Relaxed structures from a DFT study of these cases:
- an O vacancy near the interface of amorphous HfO2 on amorphous In2O3
- an O vacancy with added Cl near the interface of amorphous HfO2 on amorphous In2O3

They can include metastable forms and reference structures, such as a clean host or a free molecule. Learned potentials proposed many of the starting structures, and made any amorphous part.

A periodic cell (Hf40In52O157, charge +1, net moment 1 μB), relaxed in r2SCAN:
249
Lattice="11 0 0 0 11 0 0 0 26.2338" pbc="T T T"
O 10.891 9.491 0.007
Hf 7.724 8.135 0.223
Hf 5.552 5.499 0.323
O 9.53 7.168 0.291
O 5.835 9.471 0.259
O 10.985 4.567 0.39
O 3.866 6.467 0.53
In 9.842 0.233 0.64
O 1.064 0.842 0.561
In 1.787 5.702 0.606
O 7.735 0.865 0.742
O 2.715 3.687 0.991
O 2.788 9.688 1.111
In 5.727 0.351 1.387
In 0.755 2.913 1.403
In 4.31 8.304 1.421
O 3.778 1.281 1.589
O 6.481 7.196 1.643
O 8.652 9.349 1.678
O 9.896 1.996 1.889
In 10.706 8.34 1.907
In 7.92 2.871 2.039
O 5.564 4.621 2.1
O 1.497 7.273 2.087
In 2.114 0.164 2.446
O 6.09 2.03 2.636
In 4.175 3.082 2.693
O 0.984 4.78 2.885
O 8.225 4.716 3.074
O 0.177 10.212 3.059
O 5.607 10.18 3.23
O 1.36 1.972 3.287
In 7.471 9.192 3.344
O 4.238 7.515 3.407
In 6.464 5.955 3.454
In 10.128 5.372 3.621
In 2.341 6.462 3.795
O 10.01 7.493 3.768
In 10.279 1.45 3.914
O 8.233 1.987 4.092
O 3.477 4.527 4.169
O 7.133 7.587 4.512
O 2.65 10.575 4.5
In 6.313 0.96 4.57
O 4.326 2.01 4.648
In 1.549 3.63 4.651
O 10.404 3.446 4.773
In 4.204 9.066 4.856
In 0.751 9.6 5.028
O 7.846 10.428 4.97
O 2.204 8.069 5.288
O 6.371 5.025 5.419
In 8.255 3.607 5.47
O 1.24 5.612 5.559
O 10.687 0.487 5.696
O 9.184 5.516 5.669
In 8.912 7.546 5.684
In 4.76 3.726 5.816
In 3.167 0.891 6.13
O 6.667 2.399 6.223
O 5.058 10.701 6.181
O 1.808 2.584 6.433
O 10.326 8.922 6.488
O 4.571 7.927 6.654
In 8.955 10.596 6.674
In 10.715 4.962 6.994
In 2.574 6.76 6.997
In 5.97 6.353 7.137
O 4.127 5.215 7.232
O 7.509 7.907 7.213
O 9.605 3.136 7.443
In 0.297 1.622 7.525
O 4.177 2.359 7.479
O 1.855 10.927 7.61
In 5.973 1.396 7.894
In 5.677 9.356 7.881
O 1.508 5.053 8.137
O 7.372 10.79 8.115
O 10.006 6.486 8.291
O 10.09 0.139 8.401
In 2.937 3.66 8.534
O 7.221 5.201 8.621
O 1.665 7.732 8.604
In 0.325 9.306 8.562
In 8.197 7.202 9.114
O 4.693 10.984 9.052
O 5.862 7.714 9.176
In 8.65 3.546 9.335
O 1.475 2.213 9.353
In 2.639 0.394 9.589
O 6.575 2.439 9.619
In 0.623 6.109 9.693
O 9.501 8.882 9.702
O 10.382 4.421 10.042
In 8.603 10.847 10.002
O 3.98 4.31 10.18
In 5.978 4.537 10.205
O 1.263 10.066 10.406
O 9.286 1.853 10.624
In 5.553 0.899 10.902
O 6.638 10.069 10.958
In 0.329 2.91 11.072
O 7.825 7.35 11.24
In 5.638 8.089 11.227
O 3.563 1.185 11.336
O 7.774 4.323 11.32
O 0.397 7.206 11.426
O 1.64 4.79 11.546
O 3.525 7.609 11.643
O 5.658 5.975 11.758
In 9.602 8.281 11.824
In 1.853 8.731 11.865
In 3.604 5.458 12.014
O 9.024 10.325 12.071
In 8.289 2.657 12.43
O 6.702 1.307 12.548
O 0.934 1.617 12.703
In 7.594 5.869 12.806
O 10.233 3.693 12.887
In 0.173 5.542 12.917
In 3.016 2.294 13.041
O 4.496 3.701 13.096
In 7.169 10.343 13.207
In 10.503 0.019 13.313
O 5.623 8.871 13.273
O 0.143 9.026 13.289
O 9.447 6.782 13.418
O 9.262 1.586 13.998
O 7.275 3.697 14.215
O 1.65 3.902 14.212
O 3.949 6.022 14.189
O 3.661 1.021 14.552
Hf 0.159 2.643 14.592
O 6.502 6.277 14.592
In 2.32 10.366 14.575
O 0.772 6.42 14.73
O 8.746 9.269 14.678
Hf 5.368 4.335 14.815
Hf 4.831 7.904 14.86
O 6.938 0.345 15.139
O 0.565 0.537 15.093
Hf 10.457 8.039 15.125
Hf 2.416 5.492 15.527
Hf 7.971 2.22 15.586
O 1.294 8.831 15.606
O 9.726 3.608 15.657
O 3.985 9.678 15.74
O 3.624 3.857 15.937
O 6.316 8.436 16.002
Hf 4.963 0.603 16.123
O 5.927 2.58 16.195
O 9.267 6.467 16.254
O 3.391 7.157 16.354
Hf 8.123 10.063 16.487
O 9.175 0.826 16.551
O 0.935 2.436 16.587
Hf 7.275 6.799 16.56
O 5.793 5.323 16.728
O 10.107 9.338 16.871
Hf 9.45 4.675 17.307
Hf 0.138 0.742 17.359
O 1.757 5.027 17.375
Hf 2.254 8.489 17.351
O 8.073 3.182 17.47
O 6.251 10.682 17.456
O 3.696 1.09 17.571
Hf 2.609 3.092 17.646
O 7.951 8.331 17.81
O 1.539 10.373 17.858
Hf 6.288 3.941 18.022
O 0.685 7.452 18.085
O 7.728 5.565 18.283
O 4.452 3.362 18.546
O 10.657 4.409 18.799
Hf 9.96 8.596 18.826
O 8.512 10.382 18.781
O 1.557 1.644 18.926
O 10.14 1.52 19.018
O 3.239 9.013 19.108
Hf 6.604 9.652 19.112
O 5.891 7.801 19.338
Hf 2.969 0.114 19.352
Hf 1.253 5.795 19.375
O 2.18 3.864 19.626
O 3.18 6.258 19.57
O 9.094 7.177 19.923
O 4.995 10.659 19.927
Hf 0.29 2.883 20.127
O 6.157 4.447 20.084
Hf 7.177 6.381 20.249
O 10.515 9.883 20.255
Hf 8.983 0.57 20.413
Hf 4.136 3.621 20.524
Hf 4.063 7.671 20.489
O 7.236 1.768 20.582
O 0.537 7.411 20.61
O 3.711 1.658 20.77
O 7.236 10.202 21.039
O 0.336 4.884 21.17
O 1.968 10.706 21.183
O 9.627 2.444 21.328
O 8.475 5.093 21.289
Hf 5.668 0.735 21.545
O 5.503 6.661 21.506
Hf 0.88 9.068 21.733
Hf 7.483 3.455 21.83
Hf 9.941 6.498 21.839
O 1.136 2.431 21.977
O 3.24 4.683 21.966
O 7.83 7.548 22.005
O 2.816 8.041 22.028
O 5.41 2.811 22.15
O 9.35 0.092 22.37
O 10.038 8.492 22.636
O 4.282 10.894 22.726
Hf 2.51 1.031 22.809
Hf 8.077 9.528 22.877
Hf 1.36 4.414 23.009
O 6.485 4.768 23.175
O 0.691 6.434 23.18
Hf 10.264 1.743 23.281
Hf 6.505 6.787 23.396
O 6.809 0.3 23.495
O 8.249 2.759 23.513
Hf 4.468 4.374 23.613
O 6.181 8.816 23.63
O 0.847 0.554 23.805
O 3.022 2.793 23.804
O 1.179 9.003 23.819
O 9.252 6.25 23.905
O 10.795 3.615 23.986
O 4.59 6.412 23.983
Hf 2.642 7.283 24.007
O 2.53 5.202 24.487
Hf 5.046 10.28 24.541
Hf 10.486 7.85 24.694
O 8.593 8.986 24.796
O 3.162 0.416 24.864
O 3.538 8.895 24.914
O 9.384 1.087 25.014
Hf 7.457 1.742 25.099
In 9.417 4.684 25.289
O 6.91 6.539 25.429
O 4.994 3.876 25.514
Hf 1.796 10.083 25.548
O 5.505 1.117 25.57
O 1.284 7.333 25.599
In 3.552 2.238 25.873
O 7.86 3.562 26.176

A periodic cell (Hf40In52O157, charge +2), relaxed in r2SCAN:
249
Lattice="11 0 0 0 11 0 0 0 26.2338" pbc="T T T"
O 10.891 9.502 0.009
Hf 7.712 8.152 0.233
Hf 5.484 5.537 0.293
O 9.518 7.194 0.318
O 5.824 9.494 0.255
O 10.946 4.586 0.429
O 1.061 0.861 0.537
In 9.822 0.234 0.636
O 3.807 6.506 0.556
O 7.723 0.87 0.737
In 1.738 5.736 0.721
O 2.7 3.712 0.982
O 2.792 9.727 1.096
In 0.752 2.901 1.349
In 5.716 0.377 1.378
In 4.295 8.336 1.446
O 3.777 1.317 1.577
O 6.437 7.256 1.655
O 8.647 9.379 1.677
O 9.891 2.009 1.862
In 10.695 8.388 1.915
In 7.918 2.891 2.021
O 5.55 4.659 2.068
O 1.506 7.377 2.14
In 2.118 0.196 2.426
O 6.089 2.063 2.624
In 4.171 3.121 2.673
O 1.013 4.878 2.876
O 8.206 4.729 3.09
O 0.171 10.268 3.061
O 5.594 10.212 3.222
O 1.368 2.021 3.256
In 7.441 9.206 3.323
In 6.438 5.983 3.437
O 4.226 7.551 3.442
In 10.119 5.4 3.584
In 2.335 6.532 3.846
O 9.994 7.515 3.753
In 10.292 1.482 3.881
O 8.246 2.006 4.079
O 3.492 4.561 4.166
In 6.329 0.989 4.548
O 7.116 7.608 4.506
O 2.671 10.605 4.462
O 4.344 2.043 4.631
In 1.556 3.683 4.621
O 10.414 3.493 4.721
In 4.218 9.103 4.879
O 7.848 10.439 4.947
In 0.779 9.67 5.023
In 8.262 3.653 5.425
O 6.374 5.051 5.403
O 2.211 8.135 5.374
O 1.277 5.658 5.585
In 8.917 7.585 5.642
O 10.705 0.542 5.673
O 9.202 5.553 5.676
In 4.766 3.752 5.804
In 3.183 0.943 6.074
O 6.681 2.436 6.205
O 5.079 10.728 6.169
O 1.834 2.66 6.415
O 10.341 8.965 6.467
In 8.967 10.659 6.63
O 4.591 7.944 6.683
In 10.743 5.01 6.992
In 6 6.36 7.114
In 2.6 6.815 7.064
O 4.151 5.235 7.243
O 7.531 7.918 7.19
O 9.644 3.171 7.425
In 0.325 1.673 7.492
O 4.187 2.363 7.492
O 1.887 10.985 7.516
In 5.999 1.407 7.862
In 5.746 9.364 7.858
O 7.408 10.811 8.093
O 1.538 5.137 8.158
O 10.076 6.555 8.291
O 10.107 0.182 8.355
In 2.971 3.727 8.508
In 0.317 9.33 8.467
O 7.248 5.204 8.608
O 1.737 7.799 8.766
O 4.763 10.968 9.042
In 8.228 7.195 9.075
O 5.934 7.734 9.182
O 1.512 2.288 9.328
In 8.661 3.519 9.31
In 2.714 0.497 9.464
O 6.627 2.434 9.6
In 0.619 6.122 9.743
O 9.526 8.891 9.679
O 10.376 4.442 10.005
In 8.683 10.855 9.983
O 4.01 4.314 10.194
In 6.013 4.539 10.206
O 1.253 10.223 10.198
O 9.352 1.839 10.635
In 5.641 0.853 10.877
O 6.807 10.064 10.955
In 0.366 2.99 11.054
O 7.889 7.255 11.222
In 5.756 8.066 11.231
O 3.64 1.121 11.29
O 7.808 4.304 11.309
In 2.002 8.723 11.33
O 1.647 4.915 11.511
O 0.426 7.303 11.487
O 3.647 7.651 11.678
O 5.711 5.955 11.787
In 9.6 8.245 11.777
In 3.651 5.471 12.021
O 9.207 10.253 12.118
In 8.34 2.652 12.42
O 6.767 1.279 12.541
O 1.021 1.771 12.685
In 7.654 5.817 12.84
O 10.24 3.771 12.883
In 3.103 2.23 12.98
In 0.252 5.585 12.995
O 1.254 9.673 13.046
O 4.502 3.697 13.094
In 10.73 0.088 13.18
In 7.301 10.34 13.216
O 5.777 8.845 13.25
O 9.527 6.883 13.464
O 9.339 1.578 13.959
O 7.301 3.694 14.187
O 1.626 4.014 14.223
O 3.985 6.021 14.194
O 3.647 1.003 14.539
Hf 0.178 2.699 14.596
O 6.558 6.242 14.619
O 8.882 9.239 14.719
In 2.268 10.393 14.725
Hf 5.386 4.317 14.817
O 0.76 6.428 14.837
Hf 4.87 7.912 14.809
O 6.996 0.315 15.128
O 0.553 0.596 15.097
Hf 10.385 7.927 15.349
Hf 8.001 2.2 15.555
Hf 2.45 5.503 15.554
O 1.207 8.815 15.644
O 4.04 9.674 15.591
O 9.709 3.612 15.66
O 3.631 3.843 15.933
O 6.329 8.423 15.991
Hf 4.985 0.603 16.095
O 5.939 2.555 16.139
O 9.241 6.44 16.322
O 3.398 7.209 16.336
Hf 8.141 10.062 16.521
O 9.186 0.822 16.557
O 0.929 2.472 16.595
Hf 7.228 6.78 16.613
O 5.771 5.292 16.747
O 10.091 9.327 16.973
Hf 9.419 4.625 17.348
Hf 0.148 0.754 17.356
O 1.805 5.034 17.401
Hf 2.196 8.44 17.377
O 6.245 10.66 17.44
O 3.703 1.056 17.533
O 8.05 3.136 17.469
Hf 2.617 3.086 17.645
O 7.929 8.314 17.832
O 1.565 10.371 17.804
Hf 6.282 3.912 18.046
O 0.621 7.403 18.068
O 7.711 5.524 18.315
O 4.459 3.307 18.554
O 10.665 4.379 18.795
O 8.485 10.378 18.79
O 1.563 1.625 18.911
Hf 9.946 8.579 18.905
O 10.142 1.504 19.017
O 3.197 8.994 19.111
Hf 6.585 9.632 19.113
Hf 2.967 0.092 19.344
O 5.868 7.775 19.34
Hf 1.244 5.773 19.392
O 2.183 3.845 19.629
O 3.156 6.271 19.573
O 4.979 10.633 19.921
O 9.049 7.16 19.952
Hf 0.295 2.859 20.132
O 6.128 4.438 20.097
Hf 7.141 6.367 20.29
O 10.501 9.896 20.288
Hf 8.97 0.567 20.418
Hf 4.13 3.588 20.535
Hf 4.042 7.671 20.51
O 7.222 1.76 20.577
O 0.496 7.426 20.588
O 3.7 1.628 20.776
O 7.219 10.181 21.039
O 0.331 4.875 21.164
O 1.963 10.682 21.175
O 9.626 2.43 21.325
O 8.465 5.074 21.298
O 5.475 6.673 21.54
Hf 5.663 0.711 21.551
Hf 7.471 3.439 21.84
Hf 0.875 9.057 21.76
Hf 9.921 6.486 21.858
O 1.134 2.418 21.975
O 3.241 4.676 21.953
O 7.815 7.528 22.028
O 2.789 8.017 22.048
O 5.401 2.788 22.158
O 9.325 0.09 22.376
O 10.022 8.483 22.647
O 4.273 10.864 22.718
Hf 2.515 1.019 22.799
Hf 8.063 9.522 22.885
Hf 1.357 4.405 23.007
O 6.473 4.765 23.166
O 0.673 6.421 23.174
Hf 10.262 1.727 23.28
Hf 6.506 6.78 23.433
O 6.794 0.293 23.483
O 8.254 2.758 23.515
Hf 4.455 4.371 23.61
O 6.173 8.808 23.645
O 0.845 0.523 23.785
O 3.014 2.788 23.792
O 1.162 8.976 23.844
O 9.232 6.243 23.921
O 10.805 3.595 23.999
Hf 2.624 7.264 24.045
O 4.601 6.4 24.057
O 2.535 5.19 24.458
Hf 5.035 10.275 24.548
Hf 10.469 7.844 24.716
O 3.16 0.426 24.849
O 8.583 8.989 24.804
O 3.519 8.898 24.918
O 9.378 1.072 25.006
Hf 7.45 1.738 25.095
In 9.414 4.662 25.281
O 4.982 3.882 25.514
O 6.913 6.536 25.459
Hf 1.788 10.102 25.536
O 5.496 1.126 25.555
O 1.252 7.286 25.618
In 3.545 2.251 25.862
O 7.866 3.544 26.164

A periodic cell (Hf40In52O157, charge +2), relaxed in r2SCAN:
249
Lattice="11 0 0 0 11 0 0 0 26.2338" pbc="T T T"
O 10.884 9.488 0.003
Hf 7.718 8.133 0.229
Hf 5.539 5.497 0.323
O 9.525 7.168 0.295
O 5.831 9.47 0.257
O 10.982 4.568 0.387
O 3.856 6.469 0.53
O 1.055 0.839 0.559
In 1.778 5.705 0.625
In 9.835 0.23 0.65
O 7.727 0.868 0.748
O 2.711 3.688 0.988
O 2.785 9.688 1.11
In 5.719 0.349 1.389
In 0.75 2.909 1.392
In 4.305 8.303 1.429
O 3.772 1.282 1.584
O 6.47 7.199 1.644
O 8.644 9.35 1.679
O 9.891 2.001 1.889
In 10.698 8.342 1.906
In 7.912 2.866 2.038
O 5.557 4.62 2.096
O 1.494 7.283 2.096
In 2.109 0.164 2.443
O 6.081 2.028 2.641
In 4.168 3.08 2.689
O 0.971 4.784 2.877
O 0.167 10.217 3.046
O 8.207 4.705 3.094
O 5.594 10.174 3.228
O 1.353 1.974 3.281
In 7.462 9.19 3.345
O 4.234 7.51 3.417
In 6.439 5.962 3.456
In 10.116 5.381 3.61
In 2.334 6.467 3.802
O 10.011 7.505 3.777
In 10.278 1.462 3.917
O 8.231 1.979 4.09
O 3.472 4.527 4.163
O 7.128 7.586 4.516
O 2.636 10.569 4.497
In 6.299 0.957 4.568
O 4.309 2.006 4.646
In 1.551 3.629 4.637
O 10.405 3.459 4.792
In 4.192 9.065 4.862
In 0.732 9.591 5.008
O 7.826 10.427 4.972
O 2.191 8.073 5.306
In 8.22 3.621 5.43
O 6.343 5.029 5.415
O 1.242 5.615 5.549
O 9.157 5.518 5.649
O 10.687 0.485 5.691
In 8.901 7.546 5.696
In 4.739 3.722 5.815
In 3.151 0.888 6.123
O 6.648 2.407 6.212
O 5.042 10.699 6.185
O 1.798 2.583 6.426
O 10.315 8.928 6.491
O 4.553 7.924 6.665
In 8.947 10.613 6.661
In 10.703 4.923 6.933
In 2.557 6.764 7.009
In 5.954 6.349 7.128
O 4.11 5.212 7.24
O 7.484 7.909 7.221
O 9.595 3.12 7.445
In 0.291 1.627 7.522
O 4.161 2.353 7.485
O 1.847 10.924 7.621
In 5.965 1.399 7.884
In 5.675 9.357 7.877
O 1.485 5.042 8.11
O 7.367 10.796 8.105
O 9.971 6.455 8.234
O 10.083 0.142 8.395
In 2.934 3.673 8.533
In 0.32 9.323 8.529
O 7.204 5.209 8.619
O 1.655 7.731 8.655
In 8.19 7.195 9.104
O 4.694 10.988 9.059
O 5.834 7.731 9.196
In 8.635 3.534 9.323
O 1.478 2.219 9.36
In 2.649 0.412 9.583
O 6.571 2.446 9.612
In 0.55 6.077 9.635
O 9.507 8.87 9.695
In 8.605 10.841 9.988
O 10.357 4.403 10.059
O 3.97 4.31 10.192
In 5.968 4.548 10.203
O 1.245 10.098 10.4
O 9.284 1.842 10.626
In 5.559 0.905 10.895
O 6.671 10.091 10.948
In 0.332 2.904 11.074
O 7.826 7.334 11.235
In 5.664 8.101 11.239
O 7.763 4.325 11.317
O 3.566 1.135 11.368
O 0.316 7.139 11.379
O 1.645 4.784 11.565
In 1.785 8.611 11.672
O 5.639 5.987 11.76
In 9.587 8.286 11.825
O 3.53 7.666 11.854
In 3.603 5.442 12.04
O 9.047 10.321 12.072
In 8.289 2.654 12.419
O 6.685 1.323 12.559
O 0.944 1.618 12.717
In 7.6 5.863 12.806
O 10.23 3.689 12.889
In 0.163 5.531 12.91
In 3.02 2.261 13.057
O 4.488 3.685 13.113
O 0.288 9.042 13.22
In 7.202 10.373 13.197
In 10.565 0.01 13.262
O 5.708 8.869 13.259
O 9.462 6.817 13.428
O 9.268 1.582 13.986
O 7.289 3.73 14.198
O 1.651 3.887 14.239
O 3.972 6.012 14.216
O 3.61 1.066 14.647
Hf 0.141 2.649 14.599
O 6.521 6.288 14.584
O 0.78 6.403 14.71
O 8.84 9.296 14.689
Hf 5.374 4.354 14.813
Hf 4.853 7.93 14.831
O 6.977 0.358 15.132
O 0.435 0.54 15.111
Hf 10.501 8.036 15.103
In 2.257 10.626 15.331
Hf 2.422 5.478 15.524
Hf 7.995 2.259 15.569
O 1.346 8.761 15.604
O 9.737 3.636 15.659
O 4.104 9.711 15.668
O 3.633 3.861 15.955
O 6.352 8.453 15.972
Hf 5.059 0.648 16.121
O 5.953 2.601 16.178
O 9.294 6.504 16.252
O 3.406 7.165 16.369
Hf 7.289 6.815 16.543
Hf 8.16 10.084 16.486
O 9.152 0.875 16.584
O 0.934 2.374 16.607
O 5.803 5.342 16.72
O 10.175 9.45 16.923
Hf 9.46 4.707 17.315
Hf 0.068 0.718 17.424
O 1.734 5.014 17.363
Hf 2.226 8.365 17.419
O 8.078 3.222 17.458
O 6.287 10.702 17.462
O 3.743 1.106 17.563
Hf 2.611 3.083 17.639
O 1.71 10.424 17.58
O 7.978 8.356 17.786
Hf 6.296 3.971 18.025
O 0.612 7.407 18.087
O 7.735 5.595 18.283
O 4.456 3.383 18.538
O 10.647 4.397 18.81
Hf 9.937 8.596 18.835
O 8.522 10.387 18.801
O 1.535 1.582 18.948
O 10.106 1.549 19.038
O 3.141 9.031 19.139
Hf 6.618 9.648 19.111
Hf 2.998 0.119 19.344
O 5.883 7.802 19.315
Hf 1.23 5.769 19.399
O 3.139 6.327 19.496
O 2.182 3.844 19.614
O 9.061 7.203 19.945
O 4.994 10.613 19.931
Hf 0.288 2.871 20.145
O 6.158 4.452 20.084
O 10.588 9.902 20.193
Hf 7.165 6.385 20.266
Hf 8.96 0.586 20.434
Hf 4.151 3.6 20.523
Hf 4.056 7.681 20.485
O 7.231 1.77 20.584
O 0.522 7.393 20.613
O 3.739 1.637 20.738
O 7.239 10.2 21.039
O 0.338 4.866 21.174
O 1.989 10.703 21.19
O 9.623 2.445 21.348
O 8.476 5.092 21.283
O 5.484 6.676 21.5
Hf 5.671 0.72 21.555
Hf 0.893 9.062 21.724
Hf 7.483 3.458 21.84
O 3.242 4.68 21.942
Hf 9.932 6.497 21.852
O 1.142 2.418 21.979
O 7.817 7.541 22.023
O 2.808 8.03 22.021
O 5.408 2.802 22.15
O 9.362 0.076 22.362
O 10.037 8.493 22.622
O 4.28 10.894 22.729
Hf 2.502 1.018 22.819
Hf 8.073 9.524 22.886
Hf 1.361 4.402 23.015
O 6.476 4.776 23.156
O 0.688 6.424 23.179
Hf 10.258 1.734 23.297
Hf 6.491 6.792 23.412
O 6.808 0.302 23.484
O 8.244 2.764 23.523
Hf 4.46 4.373 23.607
O 6.173 8.821 23.629
O 0.842 0.547 23.817
O 3.018 2.793 23.795
O 1.175 8.998 23.815
O 9.252 6.248 23.909
O 10.797 3.605 23.989
O 4.58 6.413 23.981
Hf 2.632 7.278 24.012
O 2.534 5.197 24.477
Hf 5.038 10.276 24.549
Hf 10.483 7.85 24.697
O 8.588 8.978 24.795
O 3.156 0.416 24.865
O 3.53 8.895 24.911
O 9.371 1.072 25.015
Hf 7.448 1.744 25.107
In 9.414 4.681 25.291
O 6.904 6.535 25.432
O 4.994 3.875 25.504
O 5.5 1.114 25.568
O 1.278 7.326 25.601
Hf 1.788 10.082 25.55
In 3.55 2.24 25.87
O 7.857 3.56 26.178

A periodic cell (Hf40In52O157, charge +1, net moment 1 μB), relaxed in r2SCAN:
249
Lattice="11 0 0 0 11 0 0 0 26.2338" pbc="T T T"
O 10.885 9.493 0
Hf 7.705 8.143 0.234
O 5.823 9.487 0.237
Hf 5.47 5.544 0.294
O 9.512 7.182 0.305
O 10.952 4.578 0.412
O 1.055 0.855 0.528
O 3.795 6.515 0.544
In 9.821 0.228 0.639
O 7.723 0.851 0.724
In 1.731 5.736 0.74
O 2.697 3.708 0.975
O 2.79 9.724 1.087
In 0.747 2.899 1.349
In 5.715 0.372 1.371
In 4.295 8.337 1.462
O 3.772 1.311 1.571
O 6.414 7.249 1.638
O 8.641 9.363 1.671
O 9.879 2.008 1.855
In 10.69 8.386 1.919
In 7.913 2.911 2.021
O 5.54 4.658 2.062
O 1.506 7.382 2.143
In 2.112 0.193 2.425
O 6.088 2.061 2.604
In 4.167 3.117 2.671
O 1.008 4.878 2.864
O 8.217 4.781 2.994
O 0.16 10.27 3.045
O 1.359 2.019 3.248
O 5.584 10.201 3.199
In 7.439 9.217 3.329
In 6.451 5.975 3.431
O 4.219 7.548 3.447
In 10.111 5.398 3.582
O 10.003 7.517 3.757
In 10.273 1.489 3.879
In 2.328 6.535 3.857
O 8.232 2.053 4.078
O 3.487 4.556 4.161
In 6.322 1.002 4.545
O 7.118 7.608 4.497
O 2.661 10.605 4.453
O 4.345 2.039 4.623
In 1.553 3.682 4.616
O 10.412 3.497 4.712
In 4.208 9.1 4.885
O 7.851 10.476 4.925
In 0.766 9.674 5.019
O 6.385 5.036 5.394
O 2.201 8.139 5.382
In 8.274 3.635 5.495
O 1.277 5.655 5.582
In 8.916 7.584 5.644
O 10.688 0.544 5.666
O 9.197 5.55 5.665
In 4.763 3.749 5.804
In 3.179 0.937 6.074
O 6.674 2.424 6.221
O 5.069 10.718 6.162
O 1.83 2.654 6.405
O 10.331 8.97 6.468
In 8.951 10.655 6.634
O 4.583 7.935 6.689
In 10.746 5.022 6.989
In 6.001 6.352 7.109
In 2.605 6.824 7.077
O 4.152 5.229 7.242
O 7.522 7.919 7.186
O 9.631 3.184 7.416
In 0.32 1.673 7.486
O 4.18 2.357 7.492
O 1.874 10.98 7.516
In 5.99 1.404 7.881
In 5.729 9.359 7.867
O 7.395 10.802 8.103
O 1.54 5.148 8.161
O 10.073 6.565 8.285
O 10.093 0.194 8.355
In 2.972 3.73 8.509
In 0.314 9.343 8.463
O 7.253 5.203 8.609
O 1.741 7.811 8.796
In 8.22 7.202 9.076
O 4.75 10.964 9.054
O 5.934 7.729 9.194
O 1.506 2.296 9.324
In 8.657 3.519 9.315
In 2.704 0.503 9.47
O 6.62 2.437 9.618
In 0.609 6.128 9.742
O 9.521 8.896 9.684
O 10.368 4.45 10.01
In 8.671 10.857 9.986
O 4.008 4.325 10.197
In 6.014 4.546 10.208
O 1.228 10.242 10.207
O 9.355 1.839 10.649
In 5.629 0.86 10.891
O 6.79 10.064 10.979
In 0.366 2.995 11.05
O 7.886 7.263 11.233
In 5.746 8.072 11.241
O 3.627 1.13 11.303
O 7.805 4.309 11.325
In 2.004 8.719 11.297
O 1.645 4.905 11.521
O 0.427 7.297 11.497
O 3.642 7.651 11.7
O 5.709 5.958 11.799
In 9.604 8.247 11.776
In 3.648 5.471 12.02
O 9.192 10.248 12.139
In 8.335 2.651 12.425
O 6.758 1.283 12.56
O 1.017 1.776 12.686
In 7.652 5.828 12.841
O 10.236 3.771 12.897
In 3.099 2.236 12.992
In 0.248 5.586 12.993
O 1.262 9.674 13.027
In 10.744 0.099 13.138
O 4.508 3.694 13.102
In 7.287 10.336 13.22
O 5.76 8.845 13.278
O 9.531 6.891 13.476
O 9.333 1.573 13.964
O 7.297 3.688 14.207
O 1.634 3.991 14.227
O 3.982 6.007 14.206
O 3.65 0.992 14.543
Hf 0.171 2.69 14.595
O 6.559 6.242 14.627
In 2.259 10.386 14.709
Hf 5.385 4.31 14.821
Hf 4.849 7.9 14.82
O 8.84 9.198 14.754
O 0.747 6.4 14.853
O 6.987 0.306 15.14
O 0.543 0.586 15.087
Hf 10.373 7.909 15.352
Hf 7.995 2.191 15.555
Hf 2.443 5.481 15.555
O 1.193 8.802 15.627
O 4.003 9.659 15.623
O 9.707 3.602 15.671
O 3.629 3.826 15.94
O 6.273 8.398 16.041
Hf 4.978 0.592 16.099
O 5.933 2.544 16.151
O 9.239 6.429 16.334
O 3.383 7.186 16.341
Hf 8.141 10.06 16.529
O 9.182 0.816 16.56
O 0.928 2.456 16.596
Hf 7.217 6.773 16.615
O 5.763 5.283 16.753
O 10.101 9.342 16.981
Hf 0.142 0.738 17.348
Hf 9.412 4.616 17.352
O 1.802 5.018 17.406
Hf 2.194 8.441 17.356
O 6.239 10.653 17.449
O 3.705 1.051 17.544
O 8.045 3.125 17.474
Hf 2.614 3.07 17.647
O 7.938 8.308 17.828
O 1.573 10.37 17.792
Hf 6.276 3.901 18.045
O 0.624 7.397 18.062
O 7.702 5.515 18.317
O 4.454 3.3 18.557
O 10.662 4.37 18.796
O 8.479 10.371 18.794
O 1.559 1.611 18.915
Hf 9.95 8.569 18.902
O 10.14 1.493 19.014
O 3.186 8.979 19.105
Hf 6.583 9.617 19.112
Hf 2.963 0.078 19.342
O 5.867 7.758 19.331
Hf 1.246 5.764 19.386
O 2.179 3.832 19.63
O 3.157 6.254 19.581
O 9.045 7.151 19.949
O 4.971 10.605 19.929
Hf 0.293 2.848 20.128
O 6.125 4.425 20.1
Hf 7.138 6.356 20.29
O 10.502 9.887 20.283
Hf 8.967 0.558 20.415
Hf 4.128 3.575 20.536
Hf 4.038 7.664 20.506
O 7.217 1.748 20.572
O 0.491 7.419 20.581
O 3.7 1.615 20.771
O 7.216 10.169 21.037
O 0.33 4.868 21.159
O 1.961 10.672 21.174
O 9.622 2.421 21.319
O 8.464 5.062 21.293
O 5.472 6.668 21.536
Hf 5.661 0.696 21.552
Hf 7.466 3.428 21.834
Hf 0.873 9.046 21.758
O 3.239 4.664 21.95
Hf 9.918 6.477 21.854
O 1.132 2.409 21.971
O 7.812 7.518 22.024
O 2.785 8.006 22.045
O 5.398 2.774 22.158
O 9.322 0.08 22.371
O 10.019 8.475 22.642
O 4.267 10.856 22.715
Hf 2.512 1.011 22.798
Hf 8.058 9.513 22.882
Hf 1.353 4.398 23.003
O 6.468 4.758 23.154
O 0.67 6.414 23.168
Hf 10.257 1.72 23.277
Hf 6.505 6.771 23.433
O 6.79 0.28 23.476
O 8.246 2.739 23.503
Hf 4.452 4.364 23.61
O 6.165 8.799 23.633
O 0.841 0.515 23.779
O 3.011 2.78 23.789
O 1.157 8.967 23.841
O 9.227 6.235 23.912
O 10.794 3.592 23.988
Hf 2.619 7.255 24.047
O 4.599 6.394 24.053
O 2.535 5.182 24.447
Hf 5.031 10.264 24.548
Hf 10.463 7.838 24.715
O 3.155 0.42 24.845
O 8.572 8.976 24.798
O 3.513 8.893 24.907
O 9.379 1.063 25
Hf 7.449 1.729 25.096
In 9.41 4.665 25.285
O 5.492 1.121 25.546
O 4.978 3.881 25.511
O 6.912 6.523 25.453
Hf 1.784 10.098 25.535
O 1.245 7.272 25.614
In 3.542 2.246 25.862
O 7.867 3.529 26.148
